Relaxed structures: Pm-3m SmRh(100) on Fm-3m KBr(100)

9 cells of SmRh(100) on 5 of KBr(100), with [001] along [01-3]; the film is strained by −0.5% and −0.5% in the plane and +0.5% along its normal. The learned potential PET-MAD placed the film on the substrate, for up to three pairs of terminations. DFT then relaxed up to 6 Å on each side of the interface, with the rest of the substrate held and the rest of the film rigid, and the same atoms of each slab alone.

The interface (30 Br, 30 K, 36 Rh and 36 Sm atoms), relaxed in r2SCAN+rVV10:
132
Lattice="4.6282 9.2563 0 -9.2563 4.6282 0 0 0 44.8" pbc="T T F"
Br -4.628 4.626 7.238
Br 0 4.626 7.238
Br -4.628 9.254 7.238
Br 0 9.254 7.238
Br 4.628 9.254 7.238
K -2.313 2.314 7.255
K -6.941 6.942 7.255
K -2.313 6.942 7.255
K 2.315 6.942 7.255
K -2.313 11.57 7.255
Br -2.319 2.313 10.519
K -9.245 4.636 10.509
K -4.617 4.636 10.509
K 0.012 4.636 10.509
Br -6.947 6.941 10.519
Br -2.319 6.941 10.519
Br 2.31 6.941 10.519
K -4.617 9.264 10.509
K 0.012 9.264 10.509
Br -2.319 11.569 10.519
Br 0 0 13.79
K -2.314 2.314 13.79
Br -4.628 4.628 13.79
Br 0 4.628 13.79
K -6.942 6.942 13.79
K -2.314 6.942 13.79
K 2.314 6.942 13.79
Br -4.628 9.256 13.79
Br 0 9.256 13.79
K -2.314 11.57 13.79
K 0 0 17.062
Br -2.314 2.314 17.062
K -4.628 4.628 17.062
K 0 4.628 17.062
Br -6.942 6.942 17.062
Br -2.314 6.942 17.062
Br 2.314 6.942 17.062
K -4.628 9.256 17.062
K 0 9.256 17.062
Br -2.314 11.57 17.062
K -2.313 2.335 20.316
Br -9.24 4.646 20.326
Br -4.653 4.64 20.318
Br 0.001 4.666 20.334
K -2.342 6.963 20.334
Br -4.659 9.275 20.346
Br -0.002 9.263 20.301
K -2.32 11.562 20.337
K -6.956 6.968 20.372
K 2.318 6.979 20.371
K -4.649 4.667 23.545
K -0.041 9.282 23.53
K -0.015 0.023 23.571
Br -2.278 2.37 23.559
K -0.005 4.664 23.574
Br -2.448 6.968 23.62
K -4.648 9.318 23.62
Br -2.277 11.483 23.642
Br -7.012 6.999 23.807
Br 2.329 7.105 23.769
Rh -1.95 2.463 26.146
Rh -3.275 7.104 26.143
Rh -2.001 10.417 26.116
Rh -7.93 5.742 26.222
Rh -6.581 8.524 26.212
Rh 1.344 8.48 26.225
Rh -5.118 11.706 26.2
Rh -5.027 3.979 26.397
Rh -0.373 5.651 26.376
Sm -4.204 9.422 27.433
Sm 0.417 10.918 27.44
Sm 0.381 3.259 27.518
Sm -2.669 4.789 27.494
Sm -5.681 6.362 27.526
Sm -1.112 7.972 27.463
Sm 3.526 9.449 27.464
Sm -2.739 12.558 27.495
Sm 1.974 6.28 27.568
Rh -1.914 2.475 29.24
Rh -3.412 7.14 29.242
Rh -1.912 10.22 29.228
Rh -4.983 4.01 29.309
Rh -8.069 5.585 29.269
Rh -0.372 5.59 29.313
Rh -6.504 8.649 29.277
Rh 1.201 8.666 29.263
Rh -4.976 11.739 29.266
Sm 0.418 3.263 30.919
Sm -2.667 4.805 30.919
Sm -5.753 6.348 30.919
Sm 1.961 6.348 30.919
Sm -1.124 7.891 30.919
Sm -4.21 9.433 30.919
Sm 3.504 9.433 30.919
Sm 0.418 10.976 30.919
Sm -2.667 12.519 30.919
Rh -1.896 2.491 32.662
Rh -4.981 4.034 32.662
Rh -8.067 5.577 32.662
Rh -0.353 5.577 32.662
Rh -3.438 7.119 32.662
Rh -6.524 8.662 32.662
Rh 1.19 8.662 32.662
Rh -1.896 10.205 32.662
Rh -4.981 11.748 32.662
Sm 0.421 3.263 34.297
Sm -2.664 4.805 34.297
Sm -5.75 6.348 34.297
Sm 1.964 6.348 34.297
Sm -1.122 7.891 34.297
Sm -4.207 9.434 34.297
Sm 3.506 9.434 34.297
Sm 0.421 10.976 34.297
Sm -2.664 12.519 34.297
Rh -1.897 2.487 36.077
Rh -4.983 4.029 36.077
Rh -8.068 5.572 36.077
Rh -0.354 5.572 36.077
Rh -3.44 7.115 36.077
Rh -6.525 8.658 36.077
Rh 1.188 8.658 36.077
Rh -1.897 10.2 36.077
Rh -4.983 11.743 36.077
Sm 0.422 3.257 37.604
Sm -2.664 4.8 37.604
Sm -5.749 6.343 37.604
Sm 1.964 6.343 37.604
Sm -1.121 7.886 37.604
Sm -4.207 9.428 37.604
Sm 3.507 9.428 37.604
Sm 0.421 10.971 37.604
Sm -2.664 12.514 37.604

The strained slab of Pm-3m SmRh(100) alone (36 Rh and 36 Sm atoms), relaxed in r2SCAN+rVV10:
72
Lattice="4.6282 9.2563 0 -9.2563 4.6282 0 0 0 25.6" pbc="T T F"
Rh -1.903 2.504 7.12
Rh -4.989 4.047 7.12
Rh -8.074 5.59 7.12
Rh -0.36 5.59 7.12
Rh -3.446 7.132 7.12
Rh -6.531 8.675 7.12
Rh 1.182 8.675 7.12
Rh -1.903 10.218 7.12
Rh -4.989 11.76 7.12
Sm 0.411 3.276 8.326
Sm -2.674 4.818 8.326
Sm -5.76 6.361 8.326
Sm 1.954 6.361 8.326
Sm -1.132 7.904 8.326
Sm -4.217 9.447 8.326
Sm 3.497 9.447 8.326
Sm 0.411 10.989 8.326
Sm -2.674 12.532 8.326
Rh -1.903 2.505 10.119
Rh -4.988 4.048 10.119
Rh -8.073 5.59 10.119
Rh -0.36 5.59 10.119
Rh -3.445 7.133 10.119
Rh -6.531 8.676 10.119
Rh 1.183 8.676 10.119
Rh -1.903 10.219 10.119
Rh -4.988 11.761 10.119
Sm 0.412 3.277 11.757
Sm -2.674 4.82 11.757
Sm -5.759 6.362 11.757
Sm 1.955 6.362 11.757
Sm -1.131 7.905 11.757
Sm -4.216 9.448 11.757
Sm 3.497 9.448 11.757
Sm 0.412 10.991 11.757
Sm -2.674 12.533 11.757
Rh -1.902 2.506 13.5
Rh -4.988 4.048 13.5
Rh -8.073 5.591 13.5
Rh -0.359 5.591 13.5
Rh -3.445 7.134 13.5
Rh -6.53 8.677 13.5
Rh 1.183 8.677 13.5
Rh -1.902 10.219 13.5
Rh -4.988 11.762 13.5
Sm 0.415 3.277 15.135
Sm -2.671 4.82 15.135
Sm -5.756 6.363 15.135
Sm 1.957 6.363 15.135
Sm -1.128 7.905 15.135
Sm -4.214 9.448 15.135
Sm 3.5 9.448 15.135
Sm 0.415 10.991 15.135
Sm -2.671 12.534 15.135
Rh -1.904 2.501 16.915
Rh -4.989 4.044 16.915
Rh -8.075 5.587 16.915
Rh -0.361 5.587 16.915
Rh -3.446 7.129 16.915
Rh -6.532 8.672 16.915
Rh 1.182 8.672 16.915
Rh -1.904 10.215 16.915
Rh -4.989 11.758 16.915
Sm 0.415 3.272 18.442
Sm -2.671 4.815 18.442
Sm -5.756 6.357 18.442
Sm 1.958 6.357 18.442
Sm -1.128 7.9 18.442
Sm -4.213 9.443 18.442
Sm 3.5 9.443 18.442
Sm 0.415 10.986 18.442
Sm -2.67 12.528 18.442

The interface (30 Br, 30 K, 36 Rh and 36 Sm atoms), relaxed in r2SCAN+rVV10:
132
Lattice="4.6282 9.2563 0 -9.2563 4.6282 0 0 0 44.8" pbc="T T F"
Br -4.628 4.626 6.747
Br 0 4.626 6.747
Br -4.628 9.254 6.747
Br 0 9.254 6.747
Br 4.628 9.254 6.747
K -2.313 2.314 6.763
K -6.941 6.942 6.763
K -2.313 6.942 6.763
K 2.315 6.942 6.763
K -2.313 11.57 6.763
Br -2.319 2.313 10.028
K -9.245 4.636 10.017
K -4.617 4.636 10.017
K 0.012 4.636 10.017
Br -6.947 6.941 10.028
Br -2.319 6.941 10.028
Br 2.31 6.941 10.028
K -4.617 9.264 10.017
K 0.012 9.264 10.017
Br -2.319 11.569 10.028
Br 0 0 13.298
K -2.314 2.314 13.298
Br -4.628 4.628 13.298
Br 0 4.628 13.298
K -6.942 6.942 13.298
K -2.314 6.942 13.298
K 2.314 6.942 13.298
Br -4.628 9.256 13.298
Br 0 9.256 13.298
K -2.314 11.57 13.298
K 0 0 16.571
Br -2.314 2.314 16.571
K -4.628 4.628 16.571
K 0 4.628 16.571
Br -6.942 6.942 16.571
Br -2.314 6.942 16.571
Br 2.314 6.942 16.571
K -4.628 9.256 16.571
K 0 9.256 16.571
Br -2.314 11.57 16.571
Br -0.05 0.036 19.834
Br -4.629 4.633 19.828
Br -4.665 9.243 19.825
Br -0.011 9.253 19.842
K -2.349 11.577 19.751
K -2.356 2.313 19.902
Br -0.032 4.606 19.874
K -6.954 6.934 19.912
K -2.334 6.947 19.9
K 2.291 6.939 19.892
Br -2.355 11.611 22.879
K -4.743 4.614 23.071
K -0.023 4.646 23.114
K -4.617 9.315 23.079
K -0.122 9.273 23.108
K -4.646 13.837 23.077
Br 2.21 7.02 23.237
Br -2.42 6.814 23.311
Br -6.926 7.006 23.356
Br -2.348 2.271 23.667
Sm -2.711 5.987 26.609
Sm 1.904 7.436 26.614
Sm -1.214 1.352 26.702
Sm -4.267 2.825 26.735
Sm -5.891 7.465 26.653
Sm -7.357 4.36 26.779
Sm 0.33 4.407 26.948
Sm -1.225 9.037 26.89
Sm -4.246 10.571 26.867
Rh -2.045 3.632 28.287
Rh -5.021 5.204 28.267
Rh -8.133 6.658 28.305
Rh -0.407 6.74 28.335
Rh -3.583 8.164 28.297
Rh 4.135 8.291 28.309
Rh -6.571 9.799 28.319
Rh 1.187 9.767 28.275
Rh -1.923 11.373 28.372
Sm -1.199 1.311 30.176
Sm -4.281 2.86 30.185
Sm -7.368 4.398 30.192
Sm 0.341 4.399 30.243
Sm -2.747 5.939 30.15
Sm -5.828 7.473 30.163
Sm 1.892 7.487 30.158
Sm -1.198 9.024 30.226
Sm -4.285 10.566 30.217
Rh -1.97 3.626 31.873
Rh -5.055 5.168 31.873
Rh -8.141 6.711 31.873
Rh -0.427 6.711 31.873
Rh -3.513 8.254 31.873
Rh -6.598 9.796 31.873
Rh 1.116 9.796 31.873
Rh -1.97 11.339 31.873
Rh -5.055 12.882 31.873
Sm -1.198 1.311 33.616
Sm -4.284 2.854 33.616
Sm -7.369 4.397 33.616
Sm 0.344 4.397 33.616
Sm -2.741 5.94 33.616
Sm -5.826 7.482 33.616
Sm 1.887 7.482 33.616
Sm -1.198 9.025 33.616
Sm -4.284 10.568 33.616
Rh -1.972 3.623 35.219
Rh -5.057 5.166 35.219
Rh -8.143 6.709 35.219
Rh -0.429 6.709 35.219
Rh -3.514 8.252 35.219
Rh -6.6 9.794 35.219
Rh 1.114 9.794 35.219
Rh -1.972 11.337 35.219
Rh -5.057 12.88 35.219
Sm -1.201 1.304 36.985
Sm -4.287 2.847 36.985
Sm -7.372 4.389 36.985
Sm 0.342 4.389 36.985
Sm -2.744 5.932 36.985
Sm -5.829 7.475 36.985
Sm 1.884 7.475 36.985
Sm -1.201 9.018 36.985
Sm -4.287 10.56 36.985
Rh -1.974 3.617 38.221
Rh -5.06 5.159 38.221
Rh -8.145 6.702 38.221
Rh -0.431 6.702 38.221
Rh -3.517 8.245 38.221
Rh -6.602 9.788 38.221
Rh 1.111 9.788 38.221
Rh -1.974 11.33 38.221
Rh -5.06 12.873 38.221

The strained slab of Pm-3m SmRh(100) alone (36 Rh and 36 Sm atoms), relaxed in r2SCAN+rVV10:
72
Lattice="4.6282 9.2563 0 -9.2563 4.6282 0 0 0 25.6" pbc="T T F"
Sm -1.212 1.321 6.983
Sm -4.298 2.864 6.983
Sm -7.383 4.407 6.983
Sm 0.33 4.407 6.983
Sm -2.755 5.95 6.983
Sm -5.84 7.492 6.983
Sm 1.873 7.492 6.983
Sm -1.212 9.035 6.983
Sm -4.298 10.578 6.983
Rh -1.985 3.635 8.526
Rh -5.07 5.178 8.526
Rh -8.156 6.721 8.526
Rh -0.442 6.721 8.526
Rh -3.528 8.264 8.526
Rh -6.613 9.806 8.526
Rh 1.101 9.806 8.526
Rh -1.985 11.349 8.526
Rh -5.07 12.892 8.526
Sm -1.214 1.322 10.409
Sm -4.3 2.864 10.409
Sm -7.385 4.407 10.409
Sm 0.329 4.407 10.409
Sm -2.757 5.95 10.409
Sm -5.842 7.492 10.409
Sm 1.871 7.492 10.409
Sm -1.214 9.035 10.409
Sm -4.3 10.578 10.409
Rh -1.985 3.636 12.089
Rh -5.071 5.179 12.089
Rh -8.156 6.721 12.089
Rh -0.443 6.721 12.089
Rh -3.528 8.264 12.089
Rh -6.614 9.807 12.089
Rh 1.1 9.807 12.089
Rh -1.985 11.35 12.089
Rh -5.071 12.892 12.089
Sm -1.214 1.322 13.832
Sm -4.3 2.865 13.832
Sm -7.385 4.407 13.832
Sm 0.328 4.407 13.832
Sm -2.757 5.95 13.832
Sm -5.842 7.493 13.832
Sm 1.871 7.493 13.832
Sm -1.214 9.036 13.832
Sm -4.3 10.578 13.832
Rh -1.987 3.634 15.435
Rh -5.073 5.176 15.435
Rh -8.158 6.719 15.435
Rh -0.445 6.719 15.435
Rh -3.53 8.262 15.435
Rh -6.615 9.805 15.435
Rh 1.098 9.805 15.435
Rh -1.987 11.347 15.435
Rh -5.073 12.89 15.435
Sm -1.217 1.315 17.201
Sm -4.303 2.857 17.201
Sm -7.388 4.4 17.201
Sm 0.326 4.4 17.201
Sm -2.76 5.943 17.201
Sm -5.845 7.485 17.201
Sm 1.868 7.485 17.201
Sm -1.217 9.028 17.201
Sm -4.302 10.571 17.201
Rh -1.99 3.627 18.437
Rh -5.075 5.17 18.437
Rh -8.161 6.713 18.437
Rh -0.447 6.713 18.437
Rh -3.533 8.255 18.437
Rh -6.618 9.798 18.437
Rh 1.095 9.798 18.437
Rh -1.99 11.341 18.437
Rh -5.075 12.883 18.437
